Relaxed structures: P63/mmc V2AlC(0001) on Fm-3m KBr(100)

15 cells of V2AlC(0001) on 5 of KBr(100), with [25-70] along [01-3]; the film is strained by +1.7% and −2.2% in the plane and +0.2% along its normal. The learned potential PET-MAD placed the film on the substrate, for up to three pairs of terminations. DFT then relaxed up to 6 Å on each side of the interface, with the rest of the substrate held and the rest of the film rigid, and the same atoms of each slab alone.

The interface (30 Al, 30 Br, 30 C, 30 K and 60 V atoms), relaxed in r2SCAN+rVV10:
180
Lattice="4.6282 9.2563 0 -9.2563 4.6282 0 0 0 44.8" pbc="T T F"
Br -4.628 4.626 7.036
Br 0 4.626 7.036
Br -4.628 9.254 7.036
Br 0 9.254 7.036
Br 4.628 9.254 7.036
K -2.313 2.314 7.053
K -6.941 6.942 7.053
K -2.313 6.942 7.053
K 2.315 6.942 7.053
K -2.313 11.57 7.053
Br -2.319 2.313 10.317
K -9.245 4.636 10.306
K -4.617 4.636 10.306
K 0.012 4.636 10.306
Br -6.947 6.941 10.317
Br -2.319 6.941 10.317
Br 2.31 6.941 10.317
K -4.617 9.264 10.306
K 0.012 9.264 10.306
Br -2.319 11.569 10.317
Br 0 0 13.587
K -2.314 2.314 13.587
Br -4.628 4.628 13.587
Br 0 4.628 13.587
K -6.942 6.942 13.587
K -2.314 6.942 13.587
K 2.314 6.942 13.587
Br -4.628 9.256 13.587
Br 0 9.256 13.587
K -2.314 11.57 13.587
K 0 0 16.86
Br -2.314 2.314 16.86
K -4.628 4.628 16.86
K 0 4.628 16.86
Br -6.942 6.942 16.86
Br -2.314 6.942 16.86
Br 2.314 6.942 16.86
K -4.628 9.256 16.86
K 0 9.256 16.86
Br -2.314 11.57 16.86
K -2.306 2.261 20.003
K 2.325 6.944 20.017
Br 0.015 4.598 20.109
K -6.968 6.947 20.127
K -2.317 11.536 20.126
Br -9.167 4.586 20.151
Br -4.676 4.641 20.242
K -2.269 6.86 20.153
Br -4.567 9.161 20.188
Br -0.075 9.238 20.157
Br -2.155 2.304 23.008
Br 2.263 6.776 23.03
K -4.765 9.248 23.53
K -4.465 4.326 23.636
K 0.06 4.534 23.642
K 4.397 9.126 23.637
K 0.295 9.206 23.597
Br -2.27 6.911 24.592
Br -2.633 11.339 24.642
Br -6.559 6.84 24.67
V -1.585 2.409 26.8
V -4.333 3.037 26.85
V -7.152 3.625 26.804
V -2.512 5.191 26.78
V -5.283 5.773 26.804
V -8.09 6.425 26.786
V 2.104 6.742 26.769
V -0.654 7.352 26.77
V -3.417 7.952 26.796
V -6.232 8.57 26.779
V -1.547 10.137 26.802
V -4.342 10.761 26.785
V 0.267 4.581 26.857
V 3.955 8.903 26.858
V 1.205 9.521 26.851
C -4.994 7.437 27.846
C -3.13 9.606 27.849
C -5.91 10.216 27.825
C -0.372 1.283 27.899
C -3.132 1.898 27.911
C 1.49 3.425 27.881
C -1.295 4.058 27.88
C -4.06 4.681 27.895
C -6.845 5.285 27.858
C 0.559 6.224 27.877
C -2.209 6.828 27.879
C 2.407 8.361 27.899
C -0.364 8.983 27.885
C -1.289 11.761 27.886
C -4.061 12.373 27.893
V -0.066 2.913 29.024
V -2.837 3.545 29.035
V -5.624 4.153 29.019
V -8.391 4.768 29.016
V 1.799 5.079 29.016
V -0.996 5.705 29.023
V -3.773 6.314 29.018
V -6.542 6.925 29.023
V 0.859 7.847 29.027
V -1.915 8.476 29.013
V -4.698 9.085 28.99
V -0.069 10.625 29.04
V -2.845 11.234 29.034
V -5.625 11.841 29.013
V 2.707 10.018 29.05
Al -1.633 2.392 31.184
Al -4.41 3.01 31.184
Al -7.187 3.627 31.184
Al 0.218 4.552 31.184
Al -2.559 5.169 31.184
Al -5.336 5.786 31.184
Al -8.113 6.404 31.184
Al 2.069 6.712 31.184
Al -0.708 7.329 31.184
Al -3.485 7.946 31.184
Al -6.262 8.563 31.184
Al 3.92 8.872 31.184
Al 1.144 9.489 31.184
Al -1.633 10.106 31.184
Al -4.41 10.723 31.184
V -0.076 2.914 33.336
V -2.853 3.532 33.336
V -5.63 4.149 33.336
V -8.406 4.766 33.336
V 1.776 5.074 33.336
V -1.001 5.691 33.336
V -3.778 6.309 33.336
V -6.555 6.926 33.336
V 0.85 7.851 33.336
V -1.927 8.468 33.336
V -4.704 9.085 33.336
V 2.701 10.011 33.336
V -0.076 10.628 33.336
V -2.853 11.245 33.336
V -5.63 11.862 33.336
C -0.379 1.272 34.471
C -3.156 1.889 34.471
C 1.472 3.431 34.471
C -1.305 4.048 34.471
C -4.082 4.665 34.471
C -6.859 5.283 34.471
C 0.546 6.208 34.471
C -2.231 6.825 34.471
C -5.008 7.442 34.471
C 2.397 8.368 34.471
C -0.38 8.985 34.471
C -3.156 9.602 34.471
C -5.933 10.219 34.471
C -1.305 11.762 34.471
C -4.082 12.379 34.471
V -1.608 2.403 35.597
V -4.385 3.02 35.597
V -7.161 3.637 35.597
V 0.244 4.563 35.597
V -2.533 5.18 35.597
V -5.31 5.797 35.597
V -8.087 6.414 35.597
V 2.095 6.723 35.597
V -0.682 7.34 35.597
V -3.459 7.957 35.597
V -6.236 8.574 35.597
V 3.946 8.883 35.597
V 1.169 9.5 35.597
V -1.608 10.117 35.597
V -4.385 10.734 35.597
Al -0.053 2.925 37.801
Al -2.83 3.542 37.801
Al -5.607 4.159 37.801
Al -8.384 4.776 37.801
Al 1.798 5.084 37.801
Al -0.979 5.702 37.801
Al -3.756 6.319 37.801
Al -6.533 6.936 37.801
Al 0.872 7.861 37.801
Al -1.904 8.478 37.801
Al -4.681 9.095 37.801
Al 2.724 10.021 37.801
Al -0.053 10.638 37.801
Al -2.83 11.255 37.801
Al -5.607 11.872 37.801

The strained slab of P63/mmc V2AlC(0001) alone (30 Al, 30 C and 60 V atoms), relaxed in r2SCAN+rVV10:
120
Lattice="4.6282 9.2563 0 -9.2563 4.6282 0 0 0 24" pbc="T T F"
V -1.565 2.391 6.509
V -4.342 3.008 6.509
V -7.119 3.625 6.509
V 0.286 4.551 6.509
V -2.49 5.168 6.509
V -5.267 5.785 6.509
V -8.044 6.402 6.509
V 2.138 6.71 6.509
V -0.639 7.327 6.509
V -3.416 7.944 6.509
V -6.193 8.562 6.509
V 3.989 8.87 6.509
V 1.212 9.487 6.509
V -1.565 10.104 6.509
V -4.342 10.721 6.509
C -0.348 1.254 7.559
C -3.125 1.871 7.559
C 1.503 3.413 7.559
C -1.274 4.03 7.559
C -4.051 4.647 7.559
C -6.828 5.265 7.559
C 0.577 6.19 7.559
C -2.2 6.807 7.559
C -4.976 7.424 7.559
C 2.429 8.35 7.559
C -0.348 8.967 7.559
C -3.125 9.584 7.559
C -5.902 10.201 7.559
C -1.274 11.744 7.559
C -4.051 12.361 7.559
V -0.053 2.895 8.71
V -2.83 3.512 8.71
V -5.607 4.129 8.71
V -8.384 4.746 8.71
V 1.798 5.054 8.71
V -0.979 5.671 8.71
V -3.756 6.289 8.71
V -6.533 6.906 8.71
V 0.872 7.831 8.71
V -1.904 8.448 8.71
V -4.681 9.066 8.71
V 2.724 9.991 8.71
V -0.053 10.608 8.71
V -2.83 11.225 8.71
V -5.607 11.842 8.71
Al -1.617 2.372 10.875
Al -4.394 2.989 10.875
Al -7.171 3.607 10.875
Al 0.234 4.532 10.875
Al -2.543 5.149 10.875
Al -5.319 5.766 10.875
Al -8.096 6.383 10.875
Al 2.085 6.692 10.875
Al -0.691 7.309 10.875
Al -3.468 7.926 10.875
Al -6.245 8.543 10.875
Al 3.937 8.852 10.875
Al 1.16 9.469 10.875
Al -1.617 10.086 10.875
Al -4.394 10.703 10.875
V -0.059 2.894 13.027
V -2.836 3.511 13.027
V -5.613 4.129 13.027
V -8.39 4.746 13.027
V 1.792 5.054 13.027
V -0.985 5.671 13.027
V -3.762 6.288 13.027
V -6.539 6.905 13.027
V 0.866 7.831 13.027
V -1.911 8.448 13.027
V -4.688 9.065 13.027
V 2.718 9.991 13.027
V -0.059 10.608 13.027
V -2.836 11.225 13.027
V -5.613 11.842 13.027
C -0.363 1.251 14.162
C -3.14 1.869 14.162
C 1.488 3.411 14.162
C -1.289 4.028 14.162
C -4.066 4.645 14.162
C -6.842 5.263 14.162
C 0.562 6.188 14.162
C -2.214 6.805 14.162
C -4.991 7.422 14.162
C 2.414 8.348 14.162
C -0.363 8.965 14.162
C -3.14 9.582 14.162
C -5.917 10.199 14.162
C -1.289 11.742 14.162
C -4.066 12.359 14.162
V -1.591 2.383 15.288
V -4.368 3 15.288
V -7.145 3.617 15.288
V 0.26 4.543 15.288
V -2.517 5.16 15.288
V -5.294 5.777 15.288
V -8.071 6.394 15.288
V 2.111 6.703 15.288
V -0.666 7.32 15.288
V -3.443 7.937 15.288
V -6.219 8.554 15.288
V 3.963 8.862 15.288
V 1.186 9.479 15.288
V -1.591 10.097 15.288
V -4.368 10.714 15.288
Al -0.037 2.905 17.492
Al -2.814 3.522 17.492
Al -5.591 4.139 17.492
Al -8.368 4.756 17.492
Al 1.814 5.064 17.492
Al -0.963 5.681 17.492
Al -3.739 6.298 17.492
Al -6.516 6.916 17.492
Al 0.889 7.841 17.492
Al -1.888 8.458 17.492
Al -4.665 9.075 17.492
Al 2.74 10.001 17.492
Al -0.037 10.618 17.492
Al -2.814 11.235 17.492
Al -5.591 11.852 17.492

The interface (30 Al, 30 Br, 30 C, 30 K and 60 V atoms), relaxed in r2SCAN+rVV10:
180
Lattice="4.6282 9.2563 0 -9.2563 4.6282 0 0 0 44.8" pbc="T T F"
K -2.313 2.314 7.035
Br -4.628 4.626 7.019
Br 0 4.626 7.019
K -6.941 6.942 7.035
K -2.313 6.942 7.035
K 2.315 6.942 7.035
Br -4.628 9.254 7.019
Br 0 9.254 7.019
Br 4.628 9.254 7.019
K -2.313 11.57 7.035
Br -2.319 2.313 10.3
K -9.245 4.636 10.289
K -4.617 4.636 10.289
K 0.012 4.636 10.289
Br -6.947 6.941 10.3
Br -2.319 6.941 10.3
Br 2.31 6.941 10.3
K -4.617 9.264 10.289
K 0.012 9.264 10.289
Br -2.319 11.569 10.3
Br 0 0 13.57
K -2.314 2.314 13.57
Br -4.628 4.628 13.57
Br 0 4.628 13.57
K -6.942 6.942 13.57
K -2.314 6.942 13.57
K 2.314 6.942 13.57
Br -4.628 9.256 13.57
Br 0 9.256 13.57
K -2.314 11.57 13.57
K 0 0 16.843
Br -2.314 2.314 16.843
K -4.628 4.628 16.843
K 0 4.628 16.843
Br -6.942 6.942 16.843
Br -2.314 6.942 16.843
Br 2.314 6.942 16.843
K -4.628 9.256 16.843
K 0 9.256 16.843
Br -2.314 11.57 16.843
Br -0.002 0.023 20.072
K -2.322 2.334 20.073
Br -4.64 4.653 20.071
Br -0.012 4.657 20.071
K -6.952 6.972 20.084
K -2.326 6.964 20.101
K 2.307 6.968 20.073
Br -4.63 9.283 20.077
Br -0.017 9.279 20.073
K -2.321 11.597 20.108
K -0.019 0.05 23.304
Br -2.338 2.358 23.282
K -4.642 4.671 23.295
K -0.012 4.668 23.301
Br -6.956 6.981 23.314
Br 2.308 6.985 23.285
K -4.659 9.298 23.307
K 0.001 9.293 23.299
Br -2.34 6.987 23.357
Br -2.32 11.614 23.37
Al -0.833 1.324 26.937
Al -4.566 4.738 26.939
Al -7.338 5.334 26.937
Al 0.079 6.268 26.948
Al -2.714 6.893 26.947
Al -0.837 9.063 26.947
Al -3.657 9.656 26.945
Al -6.394 10.266 26.929
Al -1.766 11.835 26.939
Al -3.648 1.949 26.952
Al 0.96 3.534 26.958
Al -1.778 4.129 26.959
Al -5.471 7.526 26.95
Al 1.896 8.46 26.967
Al -4.575 12.483 26.955
V 0.705 1.861 29.088
V -2.068 2.481 29.081
V -4.845 3.102 29.094
V -0.221 4.644 29.106
V -3.003 5.255 29.095
V -5.771 5.876 29.09
V 1.632 6.798 29.085
V -1.14 7.421 29.086
V -3.923 8.036 29.095
V -6.697 8.655 29.088
V 3.485 8.965 29.1
V 0.7 9.576 29.106
V -2.069 10.194 29.085
V -4.849 10.812 29.09
V -2.997 12.973 29.086
C -0.519 2.997 30.224
C -3.293 3.614 30.224
C -6.073 4.234 30.222
C -8.848 4.851 30.225
C 1.335 5.159 30.225
C -1.448 5.778 30.223
C -4.223 6.393 30.225
C -6.998 7.01 30.218
C 3.183 7.318 30.222
C 0.408 7.932 30.226
C -2.368 8.553 30.22
C -5.148 9.171 30.224
C 2.258 10.098 30.225
C -0.523 10.714 30.225
C -3.295 11.329 30.217
V -7.298 5.368 31.349
V -2.669 6.91 31.35
V -3.595 9.688 31.349
V -1.746 11.847 31.349
V -4.519 12.463 31.35
V -0.819 1.358 31.352
V -3.595 1.973 31.351
V 1.035 3.514 31.351
V -1.745 4.133 31.353
V -4.522 4.75 31.353
V 0.106 6.294 31.352
V -5.448 7.528 31.35
V 1.959 8.451 31.353
V -0.821 9.07 31.353
V -6.372 10.305 31.35
Al 0.754 1.881 33.496
Al -2.023 2.498 33.496
Al -4.8 3.115 33.496
Al -0.171 4.658 33.496
Al -2.948 5.275 33.496
Al -5.725 5.892 33.496
Al 1.68 6.818 33.496
Al -1.097 7.435 33.496
Al -3.874 8.052 33.496
Al -6.651 8.669 33.496
Al 3.531 8.977 33.496
Al 0.754 9.595 33.496
Al -2.023 10.212 33.496
Al -4.8 10.829 33.496
Al -2.948 12.989 33.496
V -0.805 1.36 35.652
V -3.582 1.977 35.652
V 1.047 3.52 35.652
V -1.73 4.137 35.652
V -4.507 4.754 35.652
V -7.284 5.371 35.652
V 0.121 6.297 35.652
V -2.656 6.914 35.652
V -5.433 7.531 35.652
V 1.972 8.456 35.652
V -0.805 9.073 35.652
V -3.582 9.691 35.652
V -6.359 10.308 35.652
V -1.73 11.85 35.652
V -4.507 12.467 35.652
C -0.502 3.004 36.791
C -3.279 3.621 36.791
C -6.056 4.238 36.791
C -8.833 4.855 36.791
C 1.349 5.164 36.791
C -1.428 5.781 36.791
C -4.205 6.398 36.791
C -6.982 7.015 36.791
C 3.2 7.324 36.791
C 0.423 7.941 36.791
C -2.354 8.558 36.791
C -5.131 9.175 36.791
C 2.275 10.101 36.791
C -0.502 10.718 36.791
C -3.279 11.335 36.791
V 0.724 1.869 37.859
V -2.053 2.486 37.859
V -4.83 3.103 37.859
V -0.202 4.646 37.859
V -2.979 5.263 37.859
V -5.756 5.88 37.859
V 1.65 6.806 37.859
V -1.127 7.423 37.859
V -3.904 8.04 37.859
V -6.681 8.657 37.859
V 3.501 8.966 37.859
V 0.724 9.583 37.859
V -2.053 10.2 37.859
V -4.83 10.817 37.859
V -2.979 12.977 37.859

The strained slab of P63/mmc V2AlC(0001) alone (30 Al, 30 C and 60 V atoms), relaxed in r2SCAN+rVV10:
120
Lattice="4.6282 9.2563 0 -9.2563 4.6282 0 0 0 24" pbc="T T F"
Al -0.875 1.339 6.572
Al -3.651 1.956 6.572
Al 0.977 3.499 6.572
Al -1.8 4.116 6.572
Al -4.577 4.733 6.572
Al -7.354 5.35 6.572
Al 2.828 5.659 6.572
Al 0.051 6.276 6.572
Al -2.726 6.893 6.572
Al -5.503 7.51 6.572
Al 1.902 8.436 6.572
Al -0.875 9.053 6.572
Al -3.651 9.67 6.572
Al -1.8 11.83 6.572
Al -4.577 12.447 6.572
V 0.686 1.859 8.72
V -2.091 2.476 8.72
V -4.868 3.093 8.72
V -0.239 4.636 8.72
V -3.016 5.253 8.72
V -5.793 5.87 8.72
V 1.612 6.796 8.72
V -1.165 7.413 8.72
V -3.942 8.03 8.72
V -6.719 8.647 8.72
V 3.463 8.956 8.72
V 0.686 9.573 8.72
V -2.091 10.19 8.72
V -4.868 10.807 8.72
V -3.016 12.967 8.72
C -0.539 2.993 9.852
C -3.316 3.611 9.852
C -6.093 4.228 9.852
C -8.869 4.845 9.852
C 1.313 5.153 9.852
C -1.464 5.77 9.852
C -4.241 6.387 9.852
C -7.018 7.005 9.852
C 3.164 7.313 9.852
C 0.387 7.93 9.852
C -2.39 8.547 9.852
C -5.167 9.164 9.852
C 2.238 10.09 9.852
C -0.539 10.707 9.852
C -3.316 11.324 9.852
V -0.839 1.351 10.982
V -3.615 1.968 10.982
V 1.013 3.51 10.982
V -1.764 4.128 10.982
V -4.541 4.745 10.982
V -7.318 5.362 10.982
V 0.087 6.287 10.982
V -2.69 6.905 10.982
V -5.467 7.522 10.982
V 1.938 8.447 10.982
V -0.839 9.064 10.982
V -3.615 9.681 10.982
V -6.392 10.299 10.982
V -1.764 11.841 10.982
V -4.541 12.458 10.982
Al 0.733 1.875 13.126
Al -2.044 2.492 13.126
Al -4.821 3.109 13.126
Al -0.192 4.652 13.126
Al -2.969 5.269 13.126
Al -5.746 5.886 13.126
Al 1.659 6.812 13.126
Al -1.118 7.429 13.126
Al -3.895 8.046 13.126
Al -6.672 8.663 13.126
Al 3.51 8.971 13.126
Al 0.733 9.588 13.126
Al -2.044 10.206 13.126
Al -4.821 10.823 13.126
Al -2.969 12.982 13.126
V -0.826 1.354 15.283
V -3.603 1.971 15.283
V 1.026 3.514 15.283
V -1.751 4.131 15.283
V -4.528 4.748 15.283
V -7.305 5.365 15.283
V 0.1 6.29 15.283
V -2.677 6.908 15.283
V -5.454 7.525 15.283
V 1.951 8.45 15.283
V -0.826 9.067 15.283
V -3.603 9.684 15.283
V -6.379 10.302 15.283
V -1.751 11.844 15.283
V -4.528 12.461 15.283
C -0.523 2.998 16.421
C -3.3 3.615 16.421
C -6.077 4.232 16.421
C -8.854 4.849 16.421
C 1.328 5.158 16.421
C -1.449 5.775 16.421
C -4.226 6.392 16.421
C -7.003 7.009 16.421
C 3.179 7.318 16.421
C 0.402 7.935 16.421
C -2.375 8.552 16.421
C -5.152 9.169 16.421
C 2.254 10.095 16.421
C -0.523 10.712 16.421
C -3.3 11.329 16.421
V 0.703 1.863 17.489
V -2.074 2.48 17.489
V -4.851 3.097 17.489
V -0.223 4.64 17.489
V -3 5.257 17.489
V -5.776 5.874 17.489
V 1.629 6.8 17.489
V -1.148 7.417 17.489
V -3.925 8.034 17.489
V -6.702 8.651 17.489
V 3.48 8.96 17.489
V 0.703 9.577 17.489
V -2.074 10.194 17.489
V -4.851 10.811 17.489
V -3 12.971 17.489
